Relaxed structures: amorphous SiO2/HfO2 with an oxide layer of 75% Dy and 25% Bi

Each slab has the added oxide between SiO2 below and HfO2 above. Learned potentials melted, quenched and relaxed it. DFT then relaxed only its middle, for up to 12 steps.

A slab (Bi2Dy6Hf24O108Si24), relaxed in r2SCAN:
164
Lattice="10.5 0 0 0 10.5 0 0 0 29" pbc="T T F"
O 7.549 8.555 5.178
O 10.416 8.448 5.315
O 9.002 6.321 5.359
O 5.518 10.246 5.522
O 6.22 2.295 5.71
Si 8.935 7.883 5.719
O 3.552 1.296 5.819
O 8.865 1.651 5.903
O 2.268 9.375 5.931
O 0.997 1.225 6.048
O 2.024 6.709 5.972
O 0.493 4.634 6.118
Si 5.123 1.172 6.2
O 8.237 4.099 6.169
Si 1.264 8.144 6.218
Si 6.49 9.203 6.257
Si 7.66 2.62 6.421
Si 9.44 5.14 6.388
Si 2.34 0.419 6.454
Si 1.809 5.321 6.838
Si 10.136 1.412 6.873
O 3.163 4.462 7.14
O 5.609 8.139 7.112
O 8.773 8.165 7.328
O 7.305 10.165 7.305
O 9.89 0.076 7.751
O 5.156 1.197 7.838
O 0.75 8.021 7.767
O 10.246 2.674 7.901
O 9.471 5.821 7.865
O 7.465 2.416 8.026
Si 8.641 9.618 8.03
O 2.434 0.303 8.063
O 1.423 5.681 8.391
O 5.323 3.706 8.538
Si 4.047 4.688 8.532
O 4.529 6.225 8.544
Si 0.167 6.698 8.564
Si 5.025 7.752 8.588
Si 6.013 2.256 8.735
O 3.753 8.69 9.005
Si 2.915 10.017 9.383
Si 10.29 2.782 9.541
O 8.319 9.286 9.629
O 6.193 7.699 9.674
O 1.374 2.711 9.944
O 3.328 4.463 9.965
O 10.488 7.288 10.045
O 1.55 9.579 10.106
O 9.531 1.557 10.195
O 9.718 4.18 10.225
O 6.166 1.905 10.285
O 3.898 0.355 10.385
Si 7.164 8.526 10.585
Si 2.262 3.665 10.899
Si 0.775 8.426 10.943
O 6.443 9.875 11.198
Dy 8.687 0.271 11.497
Si 4.919 10.46 11.599
O 1.262 4.642 11.711
Si 10.143 4.6 11.767
O 1.965 7.653 11.759
O 7.761 7.712 11.802
O 10.226 9.211 11.863
O 3.181 2.866 11.951
Bi 5.214 3.308 11.986
O 4.266 9.098 12.206
O 9.68 6.026 12.392
O 5.131 1.148 12.706
O 9.5 3.463 12.733
Si 3.189 8.036 12.787
Si 8.339 6.77 13.059
O 3.888 6.683 13.289
O 9.117 0.973 13.434
O 7.285 5.679 13.549
Bi 0.943 0.038 13.783
Si 9.407 2.462 14.012
O 2.382 8.786 13.972
O 4.911 3.861 14.121
O 8.93 7.674 14.258
O 1.712 5.055 14.603
Dy 0.753 6.991 14.717
O 0.332 2.334 14.753
Hf 3.53 5.567 14.916
Dy 4.455 1.697 14.953
O 8.2 2.828 15.002
O 2.419 0.86 15.093
Dy 6.802 4.577 15.389
O 0.386 9.354 15.456
O 2.683 7.099 15.866
O 4.766 10.281 15.947
O 7.513 10.457 16.22
O 5.16 5.685 16.309
Dy 8.875 8.771 16.301
Dy 2.813 9.332 16.332
O 5.962 2.701 16.384
Hf 1.354 2.12 16.497
O 3.322 2.732 16.65
O 10.109 6.777 16.585
Hf 7.827 1.791 16.899
O 9.839 1.411 17.169
O 8.159 4.311 17.372
O 0.906 3.922 17.544
O 6.964 7.885 17.507
O 1.725 0.52 17.638
Hf 5.837 9.739 17.619
O 4.222 8.368 17.791
Hf 9.969 5.386 17.888
Hf 4.825 2.253 18.123
Hf 4.869 6.557 18.072
O 6.505 1.075 18.219
O 4.169 0.35 18.507
O 3.413 5.365 18.569
O 8.881 9.395 18.625
Hf 9.842 0.712 19.106
O 8.531 2.392 19.18
O 8.622 6.029 19.244
Hf 2.042 4.208 19.25
O 3.235 2.559 19.417
Hf 7.709 7.902 19.448
Hf 2.473 0.69 19.516
O 5.883 3.256 19.465
Hf 7.657 4.14 19.456
O 0.665 5.67 19.548
O 6.127 6.129 19.596
O 0.769 2.199 19.685
O 6.208 9.229 19.661
O 0.809 9.887 19.727
O 4.32 0.754 21.296
O 9.571 0.753 21.288
O 4.315 4.258 21.298
O 9.567 4.261 21.288
O 4.316 7.755 21.297
O 9.568 7.753 21.288
O 1.597 0.75 21.487
O 6.845 0.752 21.489
O 1.595 4.249 21.49
O 6.842 4.254 21.493
O 1.595 7.749 21.492
O 6.844 7.752 21.494
Hf 0.485 2.499 21.772
Hf 5.732 2.502 21.782
Hf 0.481 6 21.775
Hf 5.73 6.003 21.783
Hf 0.484 9.498 21.773
Hf 5.733 9.503 21.781
Hf 3.067 0.749 22.879
Hf 8.321 0.751 22.873
Hf 3.066 4.248 22.882
Hf 8.32 4.253 22.875
Hf 3.067 7.748 22.882
Hf 8.321 7.751 22.877
O 9.615 2.505 23.242
O 9.613 6.005 23.249
O 9.615 9.501 23.244
O 1.92 2.497 23.303
O 4.363 2.502 23.253
O 7.175 2.502 23.303
O 1.919 5.997 23.305
O 4.36 6.003 23.256
O 7.173 6.002 23.306
O 1.92 9.501 23.303
O 4.362 9.501 23.253
O 7.174 9.504 23.304

A slab (Bi2Dy6Hf24O108Si24), relaxed in r2SCAN:
164
Lattice="10.5 0 0 0 10.5 0 0 0 29" pbc="T T F"
O 5.884 4.93 5.089
O 6.747 2.186 5.175
O 7.482 9.965 5.241
O 4.007 6.961 5.374
O 6.456 7.503 5.387
O 4.28 2.982 5.538
O 2.08 8.963 5.581
O 2.395 1.121 5.657
Si 5.82 3.424 5.745
O 1.711 3.65 5.741
O 1.597 6.34 5.711
Si 5.43 6.338 5.816
Si 7.099 0.85 6.042
Si 2.645 7.499 6.063
O 8.898 7.745 6.1
Si 7.484 8.54 6.053
Si 2.865 2.581 6.178
O 9.919 5.189 6.16
Si 1.023 4.974 6.352
Si 1.762 10.338 6.412
O 0.201 0.15 6.741
O 5.765 0.5 6.941
Si 9.241 6.435 6.99
O 8.332 1.097 7.061
O 6.34 3.605 7.286
O 5.428 6.012 7.432
O 7.07 8.876 7.601
O 7.943 5.783 7.681
O 2.886 7.628 7.668
O 3.097 2.569 7.777
Si 9.657 0.679 7.872
O 2.472 10.2 7.856
O 1.308 4.886 7.954
Si 6.574 5.019 8.068
O 10.321 6.966 8.111
Si 6.027 9.979 8.192
Si 3.154 8.936 8.589
O 10.076 2.051 8.666
O 4.735 9.194 8.72
Si 0.432 5.676 9.06
O 9.532 10.235 9.194
O 6.671 0.399 9.385
Si 3.143 2.607 9.394
O 6.353 4.926 9.649
O 10.066 4.42 9.771
Si 0.073 2.864 9.925
O 4.001 3.893 9.868
O 3.761 1.208 9.97
O 2.438 8.787 10.003
O 1.68 2.826 10.069
O 1.258 6.276 10.276
Si 4.972 4.973 10.515
Si 9.704 0.214 10.758
O 4.364 6.472 10.794
Si 6.813 0.822 10.959
O 10.023 1.809 11.086
O 0.374 9.802 11.375
O 8.205 10.435 11.434
O 6.988 2.287 11.526
Si 1.868 9.139 11.457
Si 4.033 0.802 11.556
O 5.521 0.078 11.68
Si 1.12 6.281 11.889
O 5.41 4.875 12.124
O 2.897 10.23 12.096
O 6.523 7.312 12.15
O 3.951 2.175 12.331
O 10.037 6.311 12.294
Si 5.125 6.595 12.298
O 1.741 7.76 12.307
O 1.877 5.13 12.717
Dy 7.58 8.864 13.093
Dy 6.863 3.724 13.364
O 4.295 7.054 13.582
Dy 2.474 2.748 13.704
O 8.834 4.474 13.812
Si 9.489 5.922 13.804
O 9.469 9.697 13.954
O 8.591 7.23 14.302
O 0.927 1.297 14.625
Dy 2.53 6.205 14.636
O 6.47 9.429 14.781
Bi 9.416 1.034 14.945
O 3.544 1.237 14.933
O 3.439 4.141 14.852
O 6.208 5.455 14.876
O 0.238 6.219 14.852
O 1.561 8.613 15.001
O 6.069 2.661 15.095
Hf 10.191 8.267 15.335
Hf 2.263 10.434 15.62
Dy 5.574 7.561 15.692
Dy 5.503 0.616 15.859
Hf 5.144 4.25 16.024
O 3.962 9.408 16.116
O 3.997 6.102 16.241
O 9.843 10.137 16.427
O 9.967 7.787 17.321
O 7.311 0.28 17.51
O 6.825 4.508 17.452
O 1.987 0.264 17.553
O 7.398 7.701 17.598
O 1.823 4.69 17.652
Bi 8.648 5.797 17.687
O 4.812 7.748 17.843
O 2.239 7.708 17.915
O 4.72 0.725 17.967
O 4.434 4.047 18.007
Hf 8.664 9.364 17.998
Hf 3.381 5.912 18.207
Hf 3.604 9.404 18.255
O 10.362 2.405 18.762
O 10.194 5.862 19.239
O 10.223 9.581 19.241
Hf 6.223 0.562 19.251
Hf 0.997 0.843 19.276
Hf 0.936 4.067 19.253
Hf 6.017 4.269 19.263
Hf 0.806 7.668 19.265
Hf 6.106 7.633 19.358
O 7.45 5.898 19.648
O 4.891 5.984 19.646
O 6.872 2.44 19.688
O 5.009 9.387 19.716
O 7.531 9.382 19.743
O 2.185 2.436 19.826
O 2.218 9.475 19.807
O 2.139 5.976 19.864
O 1.002 0.698 21.435
O 6.254 0.695 21.437
O 0.999 4.185 21.445
O 6.249 4.185 21.439
O 1.001 7.684 21.434
O 6.252 7.685 21.432
O 3.527 0.688 21.626
O 8.777 0.691 21.633
O 3.523 4.184 21.639
O 8.774 4.188 21.642
O 3.523 7.682 21.623
O 8.774 7.689 21.63
Hf 2.407 2.435 21.925
Hf 7.659 2.439 21.927
Hf 2.407 5.932 21.924
Hf 7.659 5.938 21.921
Hf 2.411 9.436 21.912
Hf 7.662 9.44 21.92
Hf 4.993 0.685 23.016
Hf 10.246 0.689 23.02
Hf 4.994 4.183 23.022
Hf 10.243 4.187 23.028
Hf 4.992 7.682 23.011
Hf 10.243 7.688 23.017
O 1.035 2.435 23.398
O 6.283 2.437 23.396
O 1.033 5.94 23.396
O 3.844 5.938 23.448
O 6.283 5.936 23.388
O 9.093 5.943 23.45
O 1.035 9.44 23.379
O 3.844 9.433 23.437
O 6.282 9.436 23.384
O 9.096 9.438 23.448
O 3.844 2.431 23.451
O 9.095 2.438 23.455

A slab (Bi2Dy6Hf24O108Si24), relaxed in r2SCAN:
164
Lattice="10.5 0 0 0 10.5 0 0 0 29" pbc="T T F"
O 0.84 8.941 5.039
O 9.098 7.178 5.282
O 3.725 9.862 5.302
O 5.346 7.885 5.358
O 8.989 4.465 5.544
O 6.382 10.398 5.493
O 1.665 0.791 5.606
O 8.192 1.866 5.699
O 4.191 5.452 5.735
Si 2.143 9.735 5.743
O 2.261 3.598 5.77
O 6.791 5.821 5.759
Si 9.937 8.491 5.818
Si 5.168 9.394 5.926
O 8.937 9.77 5.908
Si 8.383 5.905 6.028
Si 7.77 0.373 6.207
Si 5.375 6.476 6.157
Si 1.586 2.216 6.368
Si 9.028 3.075 6.396
O 0.037 2.566 6.574
Si 2.922 4.879 6.562
O 1.899 6.135 6.801
O 2.336 8.826 7.104
O 10.449 7.977 7.273
Si 1.474 7.513 7.581
O 5.347 9.317 7.555
O 8.534 5.994 7.653
O 7.542 0.557 7.802
O 2.355 1.893 7.755
O 5.153 6.781 7.754
O 8.458 3.424 7.894
O 3.437 4.273 7.993
Si 5.214 8.133 8.669
Si 2.932 2.97 8.808
Si 8.52 4.809 8.764
O 1.658 7.158 9.147
Si 8.245 0.886 9.257
O 9.795 1.564 9.274
O 3.829 8.494 9.432
O 4.266 2.379 9.531
O 6.474 8.056 9.601
O 1.583 3.208 9.695
O 7.196 5.089 9.684
O 9.738 4.989 9.802
Dy 8.506 7.968 9.799
O 7.034 1.772 9.919
O 8.532 10.041 10.07
Si 2.502 8.059 10.222
Si 0.487 2.128 10.281
Si 5.542 2.127 10.533
O 1.334 9.122 10.626
O 1.467 1.053 11
O 5.83 3.504 11.318
Si 6.775 4.827 11.289
O 10.117 2.885 11.409
Si 9.766 4.477 11.409
O 5.13 0.93 11.526
O 3.072 7.516 11.631
O 8.591 7.629 11.805
Si 1.21 10.196 11.854
O 8.239 4.514 11.973
O 6.028 5.938 12.133
O 0.356 5.288 12.184
Bi 8.271 0.708 12.777
O 10.439 10.45 12.761
Si 3.368 8.401 12.986
O 4.674 9.361 13.044
Si 4.921 0.528 13.118
O 2.126 9.493 13.06
Si 8.755 7.883 13.359
O 3.702 1.311 13.787
O 6.337 0.847 13.859
O 10.266 7.496 13.866
O 8.51 9.418 13.898
Dy 1.057 5.646 14.131
O 3.321 7.228 14.096
Dy 5.706 6.048 14.246
O 9.062 1.993 14.321
O 7.746 7.032 14.327
O 1.039 3.28 14.509
O 5.093 3.952 14.549
Dy 0.247 9.436 14.886
Si 10.391 2.355 15.168
Dy 3.282 2.905 15.178
Bi 6.701 2.964 15.562
O 2.774 5.18 15.586
O 7.193 5.046 15.798
O 0.528 0.99 15.88
O 10.248 5.518 15.907
O 5.109 7.661 15.955
O 1.703 8.256 16.089
Hf 8.536 6.554 16.161
Hf 3.155 6.98 16.281
O 9.442 8.376 16.444
O 4.685 1.984 16.617
O 9.92 3.008 16.614
Hf 0.337 4.651 17.676
O 7.187 7.043 17.705
Hf 5.629 8.332 17.736
O 1.821 3.077 17.794
O 6.867 2.692 17.895
O 1.727 6.252 17.881
O 6.79 10.077 17.86
Hf 0.311 1.567 18.01
Dy 0.394 8.114 18.026
O 1.23 10.221 18.11
Hf 5.453 1.159 18.206
O 4.074 7.181 18.242
O 9.512 6.087 18.297
O 4.25 9.844 18.298
O 9.144 0.958 18.924
O 9.863 3.406 18.999
O 3.976 1.519 19.529
Hf 7.998 2.964 19.473
O 4.035 4.696 19.509
Hf 8.006 6.682 19.503
O 9.226 8.426 19.544
Hf 7.972 9.977 19.523
Hf 2.663 10.224 19.48
Hf 2.825 3.174 19.58
Hf 2.873 6.306 19.579
O 7.238 4.817 19.935
O 1.9 8.3 19.927
O 6.609 8.276 19.944
O 6.761 1.25 20.032
O 1.435 1.424 19.967
O 1.47 4.798 20.012
O 7.947 3.071 21.646
O 7.95 6.557 21.646
O 7.944 10.059 21.645
O 2.698 3.06 21.654
O 2.7 6.566 21.653
O 2.696 10.062 21.654
O 0.173 3.064 21.84
O 5.42 3.064 21.841
O 0.175 6.565 21.845
O 5.423 6.563 21.839
O 0.17 10.064 21.84
O 5.419 10.064 21.841
Hf 1.29 1.314 22.136
Hf 6.536 1.314 22.129
Hf 1.292 4.814 22.137
Hf 6.543 4.814 22.131
Hf 1.292 8.315 22.138
Hf 6.539 8.314 22.128
Hf 3.958 3.062 23.236
Hf 9.205 3.063 23.23
Hf 3.96 6.562 23.234
Hf 9.205 6.561 23.232
Hf 3.955 10.062 23.237
Hf 9.203 10.062 23.229
O 2.664 1.312 23.608
O 7.913 1.315 23.594
O 2.669 4.815 23.606
O 7.916 4.816 23.607
O 2.666 8.315 23.61
O 7.914 8.311 23.598
O 5.106 1.313 23.661
O 10.353 1.313 23.658
O 5.111 4.813 23.659
O 10.357 4.812 23.66
O 5.109 8.312 23.657
O 10.355 8.315 23.662

A slab (Bi2Dy6Hf24O108Si24), relaxed in r2SCAN:
164
Lattice="10.5 0 0 0 10.5 0 0 0 29" pbc="T T F"
O 9.739 0.756 5.054
O 1.187 9.284 5.184
O 9.006 8.667 5.382
O 8.738 3.546 5.481
O 8.251 6.157 5.465
Si 10.173 9.781 5.64
O 2.245 6.961 5.841
O 3.973 8.956 5.783
O 6.047 0.08 5.899
Si 9.345 2.083 5.965
O 5.645 2.652 5.99
O 3.972 4.904 5.99
O 6.487 8.022 6.052
Si 2.411 8.58 6.056
Si 8.047 7.609 6.179
Si 8.325 4.835 6.402
O 3.032 2.526 6.508
Si 5.438 9.182 6.458
O 0.265 2.458 6.631
Si 4.377 3.445 6.622
Si 6.451 1.424 6.703
O 8.058 1.578 6.825
Si 2.793 5.747 6.769
O 1.712 4.614 7.241
O 6.914 4.845 7.249
Si 1.647 2.975 7.263
O 10.213 9.863 7.261
O 9.506 5.06 7.515
O 2.159 9.079 7.591
O 8.411 7.379 7.788
O 3.34 6.514 8.082
O 5.422 9.258 8.101
O 5.941 1.275 8.236
O 4.755 3.789 8.182
O 0.404 7.352 8.185
Si 0.667 8.96 8.205
Si 9.608 6.411 8.413
Si 6.05 4.673 8.63
O 1.731 2.239 8.692
Si 6.108 10.366 9.08
O 5.651 6.074 9.286
O 7.613 10.07 9.447
Si 4.111 6.498 9.475
O 7.111 3.937 9.629
O 9.777 3.099 9.677
O 0.32 9.348 9.741
O 9.503 6.223 10.001
Si 0.817 2.522 10.088
O 4.035 7.956 10.11
O 3.361 5.436 10.404
Si 8.37 3.355 10.497
O 5.197 10.364 10.496
Dy 9.122 0.182 10.826
O 0.502 1.234 10.925
O 1.623 3.652 11
Bi 1.227 8.022 11.136
O 7.802 1.998 11.187
O 4.216 2.937 11.226
Si 4.317 9.14 11.177
Si 3.159 4.108 11.31
Si 9.133 5.948 11.598
O 2.797 9.58 11.569
O 8.697 4.39 11.698
O 7.97 6.909 12.074
Dy 5.811 1.975 12.277
O 0.046 6.178 12.384
O 4.91 8.592 12.559
O 8.342 9.907 12.681
O 3.265 4.86 12.832
O 0.531 9.108 12.773
Dy 7.005 8.27 13.342
O 5.599 3.686 13.549
Dy 2.615 9.128 13.784
O 5.561 0.485 13.874
Si 4.539 4.789 13.967
Dy 1.248 5.362 14.033
O 10.203 1.42 14.116
Hf 9.714 9.977 14.159
O 5.153 6.189 14.523
O 2.241 7.223 14.659
O 8.646 8.446 14.932
O 0.706 3.668 15.076
O 3.534 4.328 15.2
Si 5.209 10.303 15.288
Si 10.311 2.4 15.397
O 5.935 8.768 15.418
O 3.618 10.018 15.446
O 1.019 9.479 15.486
O 8.312 0.34 15.567
O 8.839 3.08 15.932
O 0.097 6.215 15.911
O 3.182 1.899 16.122
O 7.409 6.323 16.146
Si 3.88 3.279 16.363
Hf 5.497 6.856 16.456
Hf 1.482 7.592 16.511
O 5.75 0.621 16.559
O 0.405 1.523 16.644
O 5.52 3.289 16.629
Hf 7.417 1.763 16.725
Hf 7.935 9.156 16.699
Hf 2.043 0.421 16.789
Bi 9.019 5.275 16.946
O 3.324 6.509 17.047
O 9.606 8.471 17.613
O 2.463 9.039 17.625
O 3.393 3.852 17.852
O 6.36 8.314 17.852
O 7.877 0.302 18.005
O 5.859 5.801 18.29
O 7.314 2.773 18.581
Hf 5.634 3.787 18.623
O 1.136 6.853 18.694
O 2.333 0.866 18.788
Hf 2.857 5.72 18.921
O 4.803 2.022 19.309
O 8.321 6.568 19.474
O 3.994 7.248 19.538
Hf 9.856 7.979 19.504
Hf 2.924 8.988 19.526
Dy 6.445 0.617 19.601
Hf 2.875 2.598 19.595
Hf 6.52 7.427 19.6
O 1.617 4.188 19.849
O 4.331 4.412 20.085
O 7.977 9.105 20.058
O 0.974 9.205 20.09
O 4.752 9.703 20.05
O 2.858 2.807 21.682
O 6.346 2.805 21.685
O 9.833 2.807 21.679
O 2.868 8.059 21.675
O 6.358 8.056 21.68
O 9.848 8.057 21.677
O 2.853 0.086 21.868
O 6.352 0.086 21.877
O 9.849 0.085 21.87
O 2.856 5.334 21.878
O 6.352 5.335 21.883
O 9.85 5.332 21.877
Hf 1.1 4.226 22.162
Hf 4.603 4.221 22.171
Hf 8.098 4.22 22.168
Hf 1.102 9.476 22.155
Hf 4.604 9.472 22.159
Hf 8.099 9.471 22.161
Hf 2.85 1.557 23.263
Hf 6.348 1.558 23.27
Hf 9.845 1.558 23.262
Hf 2.858 6.812 23.263
Hf 6.356 6.812 23.27
Hf 9.854 6.81 23.263
O 1.092 2.856 23.629
O 4.597 2.854 23.648
O 8.091 2.855 23.646
O 1.109 8.11 23.626
O 4.609 8.108 23.638
O 8.104 8.107 23.64
O 1.099 0.417 23.68
O 4.595 0.411 23.686
O 8.1 0.412 23.688
O 1.104 5.67 23.686
O 4.603 5.666 23.694
O 8.107 5.664 23.692

A slab (Bi2Dy6Hf24O108Si24), relaxed in r2SCAN:
164
Lattice="10.5 0 0 0 10.5 0 0 0 29" pbc="T T F"
O 0.157 7.94 5.144
O 8.508 2.124 5.176
O 2.84 7.321 5.226
O 8 7.351 5.187
O 0.565 1.267 5.331
O 2.162 9.77 5.34
O 5.884 2.443 5.416
O 5.411 6.386 5.391
O 3.276 1.653 5.547
O 7.429 4.682 5.544
O 9.048 9.944 5.542
Si 1.643 8.293 5.723
Si 9.534 1 5.809
Si 7.337 3.072 5.85
Si 9.2 8.319 5.793
Si 6.974 6.236 5.863
Si 1.981 0.748 5.956
Si 3.934 6.487 6.085
O 3.195 5.057 6.311
Si 4.66 1.943 6.365
O 4.979 0.571 7.181
O 1.437 8.235 7.32
O 9.583 1.3 7.413
O 9.196 7.953 7.396
O 7.467 2.858 7.458
O 4.41 3.12 7.455
O 7.012 6.582 7.464
O 4.149 7.168 7.527
O 1.915 0.639 7.601
Si 3.121 4.091 7.598
O 1.792 3.168 7.731
O 7.395 0.229 8.028
Si 8.22 1.629 8.216
Si 5.835 0.018 8.434
Si 8.152 7.243 8.424
Si 1.863 1.843 8.693
O 5.407 8.98 8.683
O 3.125 4.965 8.942
Si 1.44 8.288 8.896
Si 4.34 7.83 8.966
O 8.711 6.006 9.337
O 2.95 8.529 9.443
O 0.919 6.853 9.462
O 7.737 8.363 9.486
O 3.159 1.948 9.643
O 0.468 9.377 9.615
O 0.623 1.779 9.716
O 8.528 2.125 9.693
O 5.786 0.737 9.916
O 4.669 6.648 10.087
Si 3.657 5.384 10.399
Si 8.67 5.749 10.942
Si 3.525 2.489 11.137
O 4.163 3.995 11.086
Si 1.002 6.565 11.054
Si 7.699 8.532 11.099
Si 8.366 2.7 11.163
Si 0.144 9.327 11.211
Si 0.689 1.724 11.313
O 8.048 4.282 11.253
O 2.427 5.884 11.35
O 10.22 5.673 11.491
O 9.076 9.305 11.53
O 6.474 9.456 11.519
O 7.845 6.973 11.641
Si 5.946 0.595 11.687
O 4.463 1.44 11.849
O 0.901 8.013 11.826
O 0.734 0.198 11.851
O 7.197 1.867 11.884
O 2.005 2.501 11.903
O 9.849 2.455 11.918
O 5.96 0.443 13.377
Dy 6.756 2.442 14.168
Dy 0.436 3.195 14.246
O 1.981 4.828 14.248
O 5.173 3.794 14.319
Bi 2.282 10.31 14.366
O 8.767 3.665 14.512
O 3.564 8.592 14.796
O 0.763 8.86 14.879
Dy 2.002 7.022 15.081
O 0.693 1.257 15.17
Dy 5.599 9.728 15.198
O 7.382 8.605 15.292
Bi 3.527 3.951 15.506
O 3.753 0.774 15.746
O 7.003 1.087 15.797
Dy 9.26 9.001 15.894
O 10.344 6.403 16.121
O 0.298 3.621 16.339
Hf 9.059 4.616 16.257
O 3.536 5.975 16.309
O 7.329 5.553 16.541
Dy 0.341 1.598 17.361
O 9.033 0.087 17.546
O 8.541 2.878 17.602
O 5.522 10.204 17.56
O 1.925 0.029 17.701
Hf 3.739 0.982 17.72
Hf 7.18 1.142 17.743
O 1.95 7.88 17.721
O 2.385 2.586 17.802
O 5.44 2.367 17.857
O 8.948 7.958 17.887
O 5.452 7.455 18.043
Hf 0.25 6.752 18.105
Hf 3.547 6.588 18.214
Hf 7.302 6.58 18.184
O 9.303 5.367 18.425
O 1.667 5.489 18.712
O 4.041 4.856 19.04
O 6.983 4.961 19.346
Hf 2.165 3.689 19.402
Hf 8.79 3.724 19.44
Hf 5.499 9.101 19.363
Hf 1.91 9.342 19.356
Hf 9.014 9.378 19.435
O 3.777 10.27 19.447
O 7.207 10.33 19.43
Hf 5.487 3.554 19.462
O 0.207 10.409 19.648
O 0.211 2.931 19.665
O 7.256 2.439 19.895
O 0.215 7.84 19.852
O 3.648 7.792 19.893
O 7.262 7.834 19.921
O 3.763 2.495 19.991
O 1.979 3.731 21.555
O 5.477 3.737 21.553
O 8.978 3.732 21.55
O 1.98 8.979 21.554
O 5.478 8.986 21.551
O 8.975 8.982 21.551
O 1.977 1.202 21.747
O 5.477 1.21 21.745
O 8.978 1.205 21.747
O 1.977 6.452 21.748
O 8.978 6.455 21.742
O 5.477 6.46 21.752
Hf 0.229 2.319 22.036
Hf 3.727 2.322 22.036
Hf 7.228 2.323 22.034
Hf 0.228 7.568 22.034
Hf 3.726 7.571 22.038
Hf 7.228 7.573 22.034
Hf 1.977 4.982 23.14
Hf 5.477 4.986 23.139
Hf 8.977 4.985 23.134
Hf 1.977 10.232 23.138
Hf 5.477 10.236 23.135
Hf 8.976 10.234 23.136
O 0.227 3.689 23.508
O 3.728 3.69 23.511
O 7.228 3.691 23.508
O 0.226 8.938 23.505
O 3.728 8.94 23.512
O 7.228 8.941 23.509
O 0.227 0.88 23.566
O 3.726 0.882 23.562
O 7.226 0.883 23.56
O 0.224 6.131 23.563
O 3.725 6.132 23.566
O 7.23 6.133 23.561

A slab (Bi2Dy6Hf24O108Si24), relaxed in r2SCAN:
164
Lattice="10.5 0 0 0 10.5 0 0 0 30" pbc="T T F"
O 2.934 7.616 5.458
O 2.021 5.082 5.611
O 2.283 10.496 5.826
O 10.009 3.853 5.977
O 4.697 5.555 6.016
Si 3.159 6.142 6.142
O 1.854 2.555 6.231
O 7.084 4.106 6.232
Si 2.674 8.983 6.34
Si 1.091 3.98 6.41
O 6.705 0.15 6.59
Si 2.622 1.268 6.81
O 4.266 1.364 6.797
Si 8.585 3.684 6.823
O 9.384 10.019 6.786
Si 6.032 5.204 6.906
O 4.204 9.258 6.917
Si 5.177 0.056 7.196
O 8.49 2.088 7.167
O 6.965 6.523 7.159
O 1.292 8.655 7.171
Si 8.154 0.487 7.317
O 9.471 7.399 7.39
Si 10.236 8.835 7.582
O 2.877 6.383 7.729
O 1.141 4.42 7.976
O 8.774 4.814 8.003
Si 8.352 6.4 8.022
O 2.164 1.002 8.369
O 5.543 4.683 8.379
Si 2.068 5.465 8.792
O 5.476 10.496 8.759
O 8.065 0.122 8.896
O 10.206 9.215 9.163
O 4.982 2.499 9.555
Si 4.744 4.102 9.636
O 3.206 4.603 9.556
O 7.96 6.494 9.614
O 1.209 6.352 9.856
Si 2.386 0.978 10.034
Si 5.253 0.959 10.004
Si 8.876 9.776 9.965
O 7.695 8.839 10.452
O 3.844 0.412 10.584
O 2.313 2.395 10.788
O 5.571 7.379 10.81
Si 7.203 7.384 10.802
O 1.484 10.415 10.864
O 6.46 0.777 11.039
O 5.333 4.72 11.008
O 7.963 2.994 11.21
O 9.493 10.38 11.315
Si 1.44 6.847 11.402
O 3.008 7.125 11.59
O 0.572 8.16 11.817
Dy 8.563 4.875 11.943
Si 0.41 9.811 11.908
Si 6.995 1.986 11.988
Si 4.553 7.299 12.077
O 7.813 6.84 12.16
O 0.831 5.58 12.295
O 5.53 2.697 12.361
Si 5.359 4.396 12.633
Bi 3.177 2.005 12.782
O 4.73 8.662 12.903
O 4.862 6.054 13.079
O 1.095 2.929 13.177
O 7.768 1.415 13.302
O 6.851 4.539 13.334
O 0.365 10.319 13.438
O 3.895 3.994 13.487
Si 0.731 4.472 13.521
O 4.987 0.67 13.803
O 9.622 4.343 13.826
Dy 9.861 1.764 14.155
Si 4.65 9.656 14.162
O 3.088 9.696 14.671
O 1.562 4.875 14.836
O 2.839 7.131 14.867
Hf 3.75 5.413 15.031
Dy 6.667 1.05 15.173
Bi 9.566 8.739 15.295
O 5.774 9.304 15.312
Dy 7.456 4.556 15.493
Si 2.529 8.517 15.627
O 8.991 0.191 15.657
O 8.326 2.584 15.676
O 5.689 3.048 15.714
O 5.544 6.035 15.754
O 1.013 8.729 16.16
O 0.28 2.198 16.26
Dy 0.693 4.21 16.775
O 9.194 5.206 16.821
O 3.171 4.777 16.91
Dy 5.86 7.758 16.897
O 3.591 8.515 16.895
O 8.165 8.469 16.987
Hf 9.108 1.589 17.307
O 4.143 1.471 17.539
O 7.06 1.413 17.627
Hf 5.668 2.8 17.627
O 6.821 4.446 17.762
O 9.551 3.284 18.597
O 1.847 6.79 18.574
O 9.492 0.006 18.67
O 1.76 3.349 18.672
Hf 8.401 5.125 18.736
Hf 3.26 5.192 18.84
O 4.485 6.797 18.769
Hf 3.03 8.588 18.819
O 9.609 6.798 18.868
O 7.097 7.027 18.87
Hf 2.958 1.635 19.013
Hf 8.609 8.551 18.965
O 1.972 10.324 18.978
O 4.573 3.632 19.416
O 4.827 9.209 19.639
Hf 0.653 6.774 20.238
Hf 0.328 3.36 20.272
Hf 5.729 7.4 20.312
O 10.314 8.624 20.264
Hf 0.193 0.073 20.395
O 2.018 5.06 20.502
O 7.256 9.08 20.549
O 4.106 1.246 20.617
O 1.556 1.705 20.635
O 7.255 4.508 20.629
O 9.816 5.085 20.674
O 2.541 8.064 20.683
O 9.553 1.733 20.847
Hf 5.548 3.736 21.323
O 4.652 5.707 21.389
Hf 5.509 10.405 21.4
O 6.456 1.89 21.611
O 7.038 6.859 21.88
O 5.004 8.353 22.1
O 1.477 10.161 22.099
O 1.112 3.517 22.224
O 1.331 6.777 22.239
O 9.488 10.136 22.222
Hf 2.689 1.525 22.361
Hf 8.294 1.382 22.513
O 3.737 3.343 22.514
Hf 2.631 5.138 22.538
Hf 8.327 5.205 22.479
O 9.374 6.995 22.477
Hf 2.92 8.562 22.547
O 8.983 3.301 22.718
O 3.915 10.485 22.785
Hf 7.99 8.504 22.884
O 6.987 10.298 22.882
O 6.418 4.717 23.258
Hf 5.545 6.581 23.337
O 3.55 6.728 23.599
Hf 0.295 10.234 23.812
Hf 0.12 3.349 23.918
Hf 0.234 6.888 23.937
O 1.508 1.566 24.024
O 9.503 1.384 24.206
O 1.5 4.992 24.247
O 1.589 8.613 24.177
O 9.524 5.175 24.259
O 6.82 7.708 24.289
O 9.562 8.645 24.362
